Relaxed structures: F-43m GaSb(110) on Fd-3m Y2Ti2O7(110)

3 cells of GaSb(110) on 1 of Y2Ti2O7(110), with [1-1-2] along [1-10]; the film is strained by −4.8% and −4.8% in the plane and +3.4% along its normal. The learned potential PET-MAD placed the film on the substrate, for up to three pairs of terminations. DFT then relaxed up to 6 Å on each side of the interface, with the rest of the substrate held and the rest of the film rigid, and the same atoms of each slab alone.

The interface (33 Ga, 84 O, 33 Sb, 24 Ti and 24 Y atoms), relaxed in r2SCAN+rVV10:
198
Lattice="7.1271 0 0 0 10.0793 0 0 0 60.48" pbc="T T F"
O 2 2.576 6.707
O 5.124 2.575 6.704
Y 7.125 4.025 7.025
Ti 3.562 3.559 7.061
O 2.16 5.068 7.241
O 4.972 5.071 7.242
O 0.002 5.932 8.327
O 3.562 0.152 8.649
O 3.564 7.019 8.64
O 0 9.928 8.599
Y 1.793 1.359 8.682
Y 5.333 1.358 8.682
O 7.126 2.785 8.72
Ti 1.869 6.147 8.733
Ti 5.257 6.149 8.731
O 3.563 3.017 8.776
O 1.45 7.645 9.993
O 5.677 7.645 9.993
O 2 5.03 10.164
O 5.125 5.031 10.162
Y 3.565 8.757 10.182
Ti 0 8.946 10.162
Ti 3.565 3.728 10.636
Y 0.001 3.649 10.678
O 1.444 0.04 10.794
O 5.68 0.04 10.791
O 2.118 2.55 10.838
O 5.009 2.55 10.839
O 3.563 4.652 12.234
Y 5.402 6.449 12.239
Y 1.722 6.451 12.237
O 3.562 7.64 12.177
O 7.126 8.039 12.24
O 3.566 0.519 12.303
Ti 1.795 1.181 12.272
Ti 5.347 1.183 12.273
O 0 2.076 12.285
O 7.125 5.097 12.291
O 1.461 0 13.717
O 5.666 0 13.717
O 2.103 2.52 13.717
O 5.024 2.52 13.717
Y 0 3.78 14.038
Ti 3.564 3.78 14.038
Ti 0 8.819 14.038
Y 3.564 8.819 14.038
O 2.103 5.04 14.359
O 5.024 5.04 14.359
O 1.461 7.559 14.359
O 5.666 7.559 14.359
O 3.564 0 15.82
Y 1.782 1.26 15.82
Y 5.345 1.26 15.82
O 0 2.52 15.82
O 3.564 2.974 15.82
O 0 5.494 15.82
Ti 1.782 6.3 15.82
Ti 5.345 6.3 15.82
O 3.564 7.106 15.82
O 0 9.625 15.82
O 2.103 5.04 17.281
O 5.024 5.04 17.281
O 1.461 7.559 17.281
O 5.666 7.559 17.281
Y 0 3.78 17.602
Ti 3.564 3.78 17.602
Ti 0 8.819 17.602
Y 3.564 8.819 17.602
O 1.461 0 17.923
O 5.666 0 17.923
O 2.103 2.52 17.923
O 5.024 2.52 17.923
O 3.564 0.454 19.383
Ti 1.782 1.26 19.383
Ti 5.345 1.26 19.383
O 0 2.066 19.383
O 3.564 4.586 19.383
O 0 5.04 19.383
Y 1.782 6.3 19.383
Y 5.345 6.3 19.383
O 3.564 7.559 19.383
O 0 8.013 19.383
O 1.461 0 20.844
O 5.666 0 20.844
O 2.103 2.52 20.844
O 5.024 2.52 20.844
Y 0 3.78 21.165
Ti 3.564 3.78 21.165
Ti 0 8.819 21.165
Y 3.564 8.819 21.165
O 2.103 5.04 21.486
O 5.024 5.04 21.486
O 1.461 7.559 21.486
O 5.666 7.559 21.486
O 3.55 0.032 22.926
Y 1.811 1.351 22.899
O 3.549 2.986 22.943
O 0.003 5.553 22.899
Ti 1.786 6.233 22.938
Ti 5.364 6.249 22.889
O 3.564 7.121 22.938
Y 5.269 1.405 22.988
O 0.003 2.569 22.988
O 0.056 9.622 22.997
O 2.139 5.042 24.348
O 5.704 7.572 24.329
O 5.027 5.069 24.38
O 1.467 7.564 24.449
Y 3.577 8.695 24.591
Ti 0.003 8.749 24.676
Y 0.036 3.707 24.956
Ti 3.575 3.87 24.97
O 5.547 10.075 24.983
O 2.092 2.583 25.147
O 5.038 2.592 25.094
O 1.568 10.034 25.144
Y 5.369 6.295 26.265
Ti 5.422 1.107 26.438
Ti 1.705 1.203 26.457
O 7.11 1.996 26.534
O 3.578 4.848 26.533
O 0.045 5.174 26.49
Y 1.81 6.407 26.532
O 6.981 7.993 26.51
O 3.753 7.816 26.553
O 3.567 1.019 26.872
O 5.697 9.946 27.742
O 1.446 0.202 28.062
Ti 0.199 8.803 28.201
O 1.738 7.73 28.265
Y 3.49 9.233 28.286
O 6.436 8.101 29.573
Sb 0.317 4.759 30.696
Sb 4.956 1.445 30.78
Ga 0.138 7.334 31.096
Sb 2.663 8.103 31.105
Ga 5.15 3.921 31.516
Ga 2.731 0.524 31.707
Ga 5.882 0.72 33.207
Ga 1.137 4.217 33.17
Sb 6.121 8.23 33.307
Sb 1.18 1.634 33.427
Sb 3.641 4.911 33.396
Ga 3.666 7.499 33.428
Sb 4.85 1.522 35.527
Sb 0.108 4.918 35.526
Ga 2.383 0.785 35.603
Ga 4.788 4.095 35.61
Ga 0.027 7.491 35.587
Sb 2.471 8.29 35.602
Ga 5.954 0.771 37.812
Sb 1.27 1.563 37.811
Ga 1.202 4.131 37.812
Sb 3.645 4.922 37.811
Ga 3.578 7.49 37.812
Sb 6.021 8.282 37.811
Ga 2.39 0.771 40.045
Sb 4.833 1.563 40.045
Ga 4.766 4.131 40.045
Sb 0.082 4.922 40.045
Ga 0.014 7.49 40.045
Sb 2.457 8.282 40.045
Ga 5.954 0.771 42.279
Sb 1.27 1.563 42.279
Ga 1.202 4.131 42.279
Sb 3.645 4.922 42.279
Ga 3.578 7.49 42.279
Sb 6.021 8.282 42.279
Ga 2.39 0.771 44.513
Sb 4.833 1.563 44.513
Ga 4.766 4.131 44.513
Sb 0.082 4.922 44.513
Ga 0.014 7.49 44.513
Sb 2.457 8.282 44.513
Ga 5.954 0.771 46.747
Sb 1.27 1.563 46.747
Ga 1.202 4.131 46.747
Sb 3.645 4.922 46.747
Ga 3.578 7.49 46.747
Sb 6.021 8.282 46.747
Ga 2.409 0.759 48.944
Ga 4.785 4.119 48.944
Ga 0.034 7.479 48.944
Sb 4.86 1.546 49.015
Sb 0.109 4.906 49.015
Sb 2.485 8.265 49.015
Sb 1.276 1.561 51.156
Sb 3.652 4.921 51.156
Sb 6.027 8.281 51.156
Ga 5.934 0.785 51.339
Ga 1.183 4.145 51.339
Ga 3.559 7.505 51.339
Ga 2.799 0.475 52.943
Ga 5.174 3.835 52.943
Ga 0.423 7.195 52.943
Sb 5.051 1.404 53.778
Sb 0.299 4.763 53.778
Sb 2.675 8.123 53.778

The strained slab of F-43m GaSb(110) alone (33 Ga and 33 Sb atoms), relaxed in r2SCAN+rVV10:
66
Lattice="7.1271 0 0 0 10.0793 0 0 0 36" pbc="T T F"
Sb 5.077 1.397 6.499
Sb 0.326 4.756 6.499
Sb 2.702 8.116 6.499
Ga 2.812 0.477 7.319
Ga 5.187 3.838 7.318
Ga 0.437 7.197 7.319
Ga 5.948 0.773 8.942
Ga 1.197 4.133 8.942
Ga 3.573 7.493 8.942
Sb 1.29 1.549 9.125
Sb 3.666 4.909 9.125
Sb 6.042 8.269 9.125
Ga 2.434 0.743 11.336
Sb 4.886 1.529 11.257
Ga 4.81 4.103 11.336
Sb 0.135 4.889 11.257
Ga 0.059 7.462 11.336
Sb 2.511 8.249 11.257
Ga 5.979 0.757 13.531
Sb 1.294 1.548 13.531
Ga 1.227 4.117 13.531
Sb 3.67 4.908 13.531
Ga 3.603 7.476 13.531
Sb 6.046 8.268 13.531
Ga 2.415 0.757 15.765
Sb 4.858 1.548 15.765
Ga 4.791 4.117 15.765
Sb 0.107 4.908 15.765
Ga 0.039 7.476 15.765
Sb 2.482 8.268 15.765
Ga 5.979 0.757 17.999
Sb 1.294 1.548 17.999
Ga 1.227 4.117 17.999
Sb 3.67 4.908 17.999
Ga 3.603 7.476 17.999
Sb 6.046 8.268 17.999
Ga 2.415 0.757 20.233
Sb 4.858 1.548 20.233
Ga 4.791 4.117 20.233
Sb 0.107 4.908 20.233
Ga 0.039 7.476 20.233
Sb 2.482 8.268 20.233
Ga 5.979 0.757 22.467
Sb 1.294 1.548 22.466
Ga 1.227 4.117 22.467
Sb 3.67 4.908 22.466
Ga 3.603 7.476 22.467
Sb 6.046 8.268 22.466
Ga 2.435 0.745 24.664
Sb 4.885 1.532 24.735
Ga 4.81 4.105 24.664
Sb 0.134 4.892 24.735
Ga 0.059 7.465 24.664
Sb 2.51 8.251 24.735
Sb 1.301 1.547 26.876
Sb 3.677 4.907 26.876
Sb 6.052 8.267 26.876
Ga 5.959 0.771 27.059
Ga 1.208 4.131 27.059
Ga 3.584 7.491 27.059
Ga 2.824 0.461 28.663
Ga 5.199 3.821 28.663
Ga 0.448 7.181 28.663
Sb 5.076 1.39 29.498
Sb 0.324 4.749 29.498
Sb 2.7 8.109 29.498
